Relaxed structures from a DFT study of these cases:
- a Si dangling bond (backed by three Si, a centre of the Pb family) with added H near the interface of SiO2 on Si0.75Ge0.25(110) strained to Si
- a Si dangling bond (backed by three Si, a centre of the Pb family) near the interface of SiO2 on Si0.75Ge0.25(110) strained to Si

They can include metastable forms and reference structures, such as a clean host or a free molecule. Learned potentials proposed many of the starting structures, and made any amorphous part.

A periodic cell (Ge24H7O73Si128, net moment 1 μB), relaxed in HSE06:
232
Lattice="10.8886 0 0 0 11.5491 0 -0.1192 0.8476 31.2664" pbc="T T T"
Si 1.499 0.322 0.637
Si 7.935 2.167 0.65
Si 1.51 4.097 0.55
Si 7.966 6.081 0.639
Si 2.863 6.04 0.671
Si 1.466 7.903 0.66
Si 2.73 9.882 0.722
Si 2.901 2.206 0.784
Si 6.685 4.139 0.849
Si 8.065 9.94 0.808
Si 6.63 0.224 0.865
Si 6.709 8.036 0.851
Si 0.005 0.305 2.513
Si 9.499 2.203 2.463
Si 0.018 4.123 2.456
Si 9.496 6.025 2.468
Ge 0.014 7.953 2.573
Si 9.539 9.928 2.616
Si 4.027 6.051 2.702
Si 3.986 9.91 2.707
Si 5.343 0.252 2.79
Si 4.048 2.185 2.794
Ge 5.403 4.128 2.82
Ge 5.392 7.998 2.803
Si 1.232 0.277 4.548
Si 8.162 2.189 4.463
Si 1.286 4.162 4.485
Si 8.202 6.043 4.492
Si 6.781 0.292 4.618
Ge 2.613 2.201 4.649
Si 2.664 6.052 4.585
Si 1.295 7.948 4.612
Ge 2.641 9.906 4.647
Ge 8.18 9.909 4.595
Si 6.867 4.126 4.659
Si 6.827 7.945 4.676
Si 10.848 0.251 6.516
Ge 9.451 2.176 6.486
Si 5.479 4.139 6.546
Ge 10.861 4.15 6.483
Si 4.098 6.032 6.462
Si 9.5 6.095 6.456
Si 10.851 7.994 6.543
Si 5.464 0.256 6.564
Ge 4.08 2.206 6.593
Si 5.436 7.972 6.572
Si 4.086 9.9 6.566
Si 9.507 9.903 6.569
Ge 2.691 6.006 8.381
Ge 8.135 6.066 8.415
Si 1.339 7.974 8.45
Ge 1.351 0.243 8.474
Si 6.791 0.279 8.497
Si 2.7 2.201 8.53
Si 8.107 2.21 8.479
Si 1.322 4.071 8.465
Si 6.747 4.135 8.503
Si 6.777 8.018 8.511
Si 2.752 9.845 8.505
Si 8.16 9.913 8.495
Ge 5.398 0.304 10.445
Si 9.487 2.191 10.391
Si -0.008 4.083 10.407
Ge 9.55 6.064 10.396
Si 3.884 6.371 10.429
H 2.92 7.646 10.422
Si 0.049 8.003 10.43
Si 9.531 9.888 10.411
Si -0.034 11.815 10.436
Si 3.999 2.248 10.467
Ge 5.353 4.212 10.458
Si 5.515 8.043 10.483
Si 4.062 9.873 10.469
Si 8.116 2.213 12.305
Si 1.351 11.781 12.35
Si 2.676 2.166 12.396
Si 1.307 4.064 12.362
Si 6.755 4.127 12.4
Ge 2.652 6.02 12.45
Ge 8.15 6.056 12.39
Si 1.31 7.998 12.43
Si 2.719 9.872 12.412
Ge 8.18 9.917 12.387
Si 6.776 11.85 12.394
Si 6.777 8.003 12.454
Ge 9.508 2.225 14.242
Si 4.059 2.167 14.299
Si 5.433 4.062 14.338
Si 0.006 4.152 14.305
Si 9.539 6.069 14.314
Ge 0.019 11.788 14.339
Si 5.423 11.824 14.319
Ge 4.12 6.057 14.377
Si -0.036 7.996 14.361
Si 5.431 8.039 14.396
Si 4.033 9.921 14.386
Si 9.483 9.88 14.387
Si 1.465 4.097 16.152
Ge 8.077 6.055 16.195
Si 2.786 2.168 16.257
Ge 8.208 2.186 16.273
Si 6.752 4.083 16.264
Si 2.724 6.038 16.29
Si 8.073 9.914 16.266
Si 6.751 11.828 16.254
Si 1.357 11.855 16.328
Ge 1.301 7.979 16.367
Si 6.692 8.022 16.391
Si 2.71 9.927 16.37
Si 9.521 5.939 18.049
Si 0.198 4.199 18.068
Si 4.119 2.181 18.206
Si 9.68 2.329 18.176
Si 5.452 4.104 18.226
Si 4.041 5.984 18.218
Si 9.41 9.979 18.171
Si 5.45 11.797 18.209
Si 10.656 7.979 18.252
Si -0.027 11.816 18.254
Si 5.284 7.948 18.367
Si 3.998 9.978 18.374
H 3.193 2.177 19.376
O 8.645 2.751 19.387
O 8.606 5.497 19.351
O 1.055 4.35 19.482
O 6.431 11.729 19.528
O 6.398 4.096 19.581
O 3.133 5.965 19.587
O 8.535 10.127 19.563
O 0.862 11.591 19.618
O 6.094 7.689 19.798
O 3.127 10.282 19.751
Si 7.973 4.123 19.93
Si 1.919 5.339 20.435
Si 0.284 7.93 20.528
Si 7.425 10.871 20.462
Si 1.775 10.657 20.575
O 1.027 6.56 20.998
O 1.081 9.262 20.989
H 9.859 7.96 21.195
Si 6.115 8.2 21.326
O 6.656 9.722 21.299
O 8.272 4.128 21.49
O 8.074 11.908 21.514
O 2.487 4.513 21.687
O 1.959 11.469 21.948
O 4.639 8.228 22.005
O 6.996 7.226 22.294
O 3.083 2.106 22.59
O 4.943 3.974 22.579
Si 3.349 3.689 22.746
Si 8.72 4.602 22.944
Si 7.697 0.836 23.011
O 6.606 2.016 23.021
O 9.183 6.16 23.013
Si 2.074 0.981 23.157
O 9.955 3.716 23.457
Si 8.106 7.278 23.49
O 0.698 1.687 23.635
Si 6.079 3.419 23.604
Si 4.457 8.346 23.609
O 8.427 8.868 23.664
O 9.028 1.272 23.783
O 7.359 4.386 23.814
O 7.017 11.161 23.779
O 3.228 9.301 23.979
Si 10.204 2.289 24.182
O 4.111 6.879 24.218
O 5.837 8.915 24.249
O 2.936 4.057 24.276
Si 7.238 9.713 24.411
O 2.675 11.785 24.465
H 0.397 9.193 24.826
O 0.802 10.059 24.833
O 5.342 3.28 25.048
Si 2.396 10.272 24.972
O 7.841 6.853 25.052
Si 3.898 3.808 25.563
O 10.119 2.539 25.788
Si 3.611 6.708 25.751
O 2.009 6.964 25.864
O 7.603 9.937 25.966
O 10.298 7.152 26.136
O 9.072 4.885 26.339
O 4.008 5.244 26.308
Si 8.817 6.479 26.291
H 6.676 0.72 26.478
O 3.263 2.698 26.529
O 2.882 10.029 26.503
O 4.375 7.85 26.584
Si 0.812 7.042 26.943
Si 9.469 3.446 26.959
Si 6.78 10.903 26.988
O 5.323 10.279 27.187
Si 4.086 9.28 27.282
O 8.14 2.811 27.643
O 8.143 7.039 27.643
O 1.391 1.315 27.817
O 0.892 5.776 27.912
O 1.008 8.318 27.897
Si 2.661 2.294 27.958
O 10.491 3.601 28.205
O 7.497 10.9 28.434
O 9.883 12.039 28.57
O 2.183 3.641 28.722
O 9.692 9.444 28.728
O 3.759 1.509 28.85
Si 0.802 4.471 28.831
O 3.872 8.894 28.842
O 7.388 4.962 28.941
Si 7.466 3.366 29.008
Si 7.432 6.558 29.003
Si 0.555 12.13 28.981
O 5.945 2.854 29.099
O 5.927 7.151 29.088
Si 0.364 9.195 29.071
O 1.123 10.622 29.143
Si 8.941 10.828 29.1
Si 4.77 7.993 29.85
Si 4.81 2.081 29.932
O 8.316 2.928 30.327
O 8.316 6.988 30.303
O 0.674 1.329 30.412
O 0.557 4.861 30.38
O 0.488 8.525 30.532
O 3.778 6.989 30.644
O 8.843 10.917 30.703
O 5.519 0.922 30.802
O 3.998 3.061 30.928
O 5.513 8.995 30.873
H 3.563 10.749 30.856
H 5.59 5.03 31

A periodic cell (Ge24H7O73Si128, charge -1), relaxed in HSE06:
232
Lattice="10.8886 0 0 0 11.5491 0 -0.1192 0.8476 31.2664" pbc="T T T"
Si 1.498 0.321 0.644
Si 1.51 4.098 0.56
Si 7.965 6.081 0.643
Si 7.936 2.169 0.656
Si 2.864 6.041 0.686
Si 1.466 7.904 0.661
Si 2.732 9.883 0.725
Si 2.9 2.205 0.793
Si 8.064 9.941 0.816
Si 6.628 0.226 0.868
Si 6.683 4.139 0.855
Si 6.708 8.037 0.854
Si 0.003 0.305 2.517
Si 9.5 2.207 2.468
Si 0.017 4.127 2.463
Si 9.492 6.027 2.472
Ge 0.013 7.955 2.567
Si 9.537 9.929 2.623
Si 4.025 6.049 2.72
Si 3.989 9.91 2.709
Si 5.347 0.252 2.795
Si 4.045 2.183 2.803
Ge 5.401 4.125 2.827
Ge 5.393 7.997 2.806
Si 8.167 2.197 4.471
Si 1.279 4.165 4.496
Si 8.2 6.043 4.499
Si 1.233 0.271 4.55
Si 6.79 0.298 4.622
Si 2.664 6.049 4.607
Si 1.297 7.947 4.602
Ge 2.646 9.906 4.649
Ge 8.185 9.906 4.611
Ge 2.605 2.204 4.657
Si 6.862 4.129 4.667
Si 6.826 7.945 4.682
Si 10.848 0.247 6.516
Ge 9.464 2.173 6.49
Ge -0.024 4.158 6.504
Si 4.09 6.04 6.497
Si 9.479 6.087 6.474
Si 10.853 7.968 6.525
Si 5.459 0.271 6.556
Ge 4.074 2.219 6.6
Si 5.481 4.151 6.562
Si 5.429 7.977 6.573
Si 4.09 9.914 6.57
Si 9.513 9.887 6.59
Si 1.363 7.977 8.402
Ge 1.339 0.258 8.476
Si 6.785 0.276 8.487
Si 2.688 2.217 8.534
Si 8.12 2.2 8.478
Si 1.324 4.103 8.498
Si 6.785 4.12 8.498
Ge 2.722 6.031 8.46
Ge 8.158 6.069 8.47
Si 6.746 7.992 8.521
Si 2.735 9.866 8.498
Si 8.118 9.898 8.492
Si 10.834 0.292 10.433
Si 9.503 2.228 10.389
Si 10.837 4.157 10.407
Si 4.073 6.092 10.429
Ge 9.675 6.264 10.394
Si 0.264 8.367 10.43
H 1.247 9.681 10.444
Si 9.459 9.954 10.409
Ge 5.397 11.806 10.444
Si 4.006 2.2 10.464
Ge 5.413 4.127 10.458
Si 5.432 7.991 10.478
Si 4.023 9.852 10.469
Si 8.13 2.202 12.305
Si 1.308 4.093 12.33
Ge 8.171 6.06 12.328
Si 1.34 11.79 12.342
Si 2.664 2.179 12.388
Si 6.796 4.112 12.404
Ge 2.677 6.046 12.364
Si 6.745 7.975 12.437
Si 2.705 9.89 12.422
Ge 8.137 9.898 12.389
Si 6.771 11.846 12.403
Si 1.332 8.001 12.479
Ge 9.524 2.219 14.237
Si 4.054 2.178 14.288
Si 5.434 4.072 14.319
Si 0.009 4.159 14.283
Ge 4.111 6.064 14.335
Si 9.516 6.059 14.293
Ge 0.019 11.78 14.334
Si 5.421 11.838 14.326
Si -0.035 7.965 14.38
Si 5.425 8.04 14.391
Si 4.04 9.933 14.384
Si 9.488 9.86 14.365
Si 1.457 4.1 16.141
Si 2.777 2.17 16.245
Ge 8.076 6.052 16.189
Si 6.764 11.831 16.249
Ge 8.212 2.194 16.262
Si 6.745 4.085 16.252
Si 2.729 6.033 16.264
Si 8.08 9.909 16.251
Si 1.358 11.848 16.322
Ge 1.306 7.973 16.377
Si 6.693 8.019 16.383
Si 2.715 9.925 16.367
Si 9.516 5.936 18.045
Si 0.195 4.199 18.059
Si 4.116 2.178 18.191
Si 9.679 2.328 18.167
Si 5.45 4.1 18.214
Si 4.042 5.981 18.197
Si 9.409 9.977 18.16
Si -0.025 11.814 18.245
Si 5.453 11.795 18.198
Si 10.655 7.976 18.254
Si 5.284 7.946 18.355
Si 3.998 9.977 18.368
H 3.199 2.169 19.369
O 8.652 2.746 19.391
O 8.607 5.493 19.356
O 1.048 4.346 19.481
O 6.419 11.729 19.536
O 6.396 4.088 19.574
O 3.128 5.964 19.567
O 8.53 10.128 19.554
O 0.855 11.588 19.621
O 6.089 7.684 19.796
O 3.132 10.287 19.754
Si 7.971 4.117 19.921
Si 1.919 5.34 20.419
Si 0.285 7.928 20.525
Si 7.422 10.868 20.453
Si 1.775 10.655 20.568
O 1.032 6.559 20.997
O 1.088 9.258 20.99
H 9.87 7.96 21.214
Si 6.113 8.198 21.318
O 6.661 9.718 21.301
O 8.257 4.123 21.488
O 8.073 11.901 21.513
O 2.493 4.516 21.675
O 1.955 11.466 21.948
O 4.639 8.231 22.004
O 6.988 7.224 22.295
O 3.077 2.106 22.588
O 4.943 3.97 22.575
Si 3.347 3.69 22.735
Si 8.713 4.596 22.936
Si 7.695 0.83 23.006
O 6.602 2.008 23.022
O 9.177 6.153 23.012
Si 2.071 0.979 23.152
O 9.95 3.712 23.451
Si 8.101 7.272 23.486
O 0.695 1.684 23.638
Si 6.076 3.413 23.601
Si 4.457 8.345 23.606
O 8.425 8.863 23.663
O 9.025 1.269 23.782
O 7.357 4.378 23.816
O 7.017 11.157 23.781
O 3.228 9.3 23.981
Si 10.2 2.288 24.18
O 4.108 6.878 24.214
O 2.934 4.059 24.266
O 5.834 8.914 24.253
Si 7.237 9.709 24.41
O 2.675 11.786 24.463
H 0.407 9.187 24.804
O 0.805 10.056 24.841
O 5.337 3.276 25.044
O 7.835 6.85 25.049
Si 2.4 10.273 24.973
Si 3.892 3.805 25.555
Si 3.604 6.705 25.746
O 10.114 2.54 25.786
O 2.002 6.958 25.857
O 7.606 9.931 25.965
O 10.292 7.149 26.132
O 9.065 4.884 26.339
O 4.003 5.241 26.301
Si 8.81 6.478 26.29
O 3.256 2.696 26.52
O 2.89 10.034 26.502
H 6.671 12.259 26.475
O 4.367 7.846 26.582
Si 0.806 7.043 26.939
Si 9.465 3.446 26.96
Si 6.783 10.896 26.99
O 5.33 10.264 27.192
Si 4.085 9.274 27.286
O 8.14 2.808 27.646
O 8.136 7.041 27.641
O 1.389 1.32 27.814
O 0.885 5.783 27.914
O 1.006 8.326 27.882
Si 2.66 2.297 27.954
O 10.492 3.605 28.201
O 7.503 10.9 28.432
O 9.885 12.04 28.572
O 2.185 3.65 28.709
O 9.695 9.446 28.728
O 3.761 1.514 28.842
Si 0.802 4.475 28.833
O 3.868 8.886 28.843
O 7.388 4.962 28.928
Si 7.463 3.367 29.011
Si 7.427 6.558 29.004
Si 0.557 12.132 28.983
O 5.941 2.858 29.095
O 5.92 7.147 29.084
Si 0.369 9.197 29.066
O 1.128 10.625 29.132
Si 8.944 10.829 29.106
Si 4.808 2.085 29.933
Si 4.769 7.991 29.857
O 8.314 2.932 30.328
O 8.311 6.987 30.301
O 0.68 1.33 30.41
O 0.562 4.861 30.381
O 0.502 8.522 30.52
O 3.78 6.99 30.656
O 8.841 10.916 30.705
O 5.521 0.927 30.797
O 3.989 3.062 30.923
O 5.52 8.999 30.864
H 3.554 10.753 30.85
H 5.596 5.027 30.999
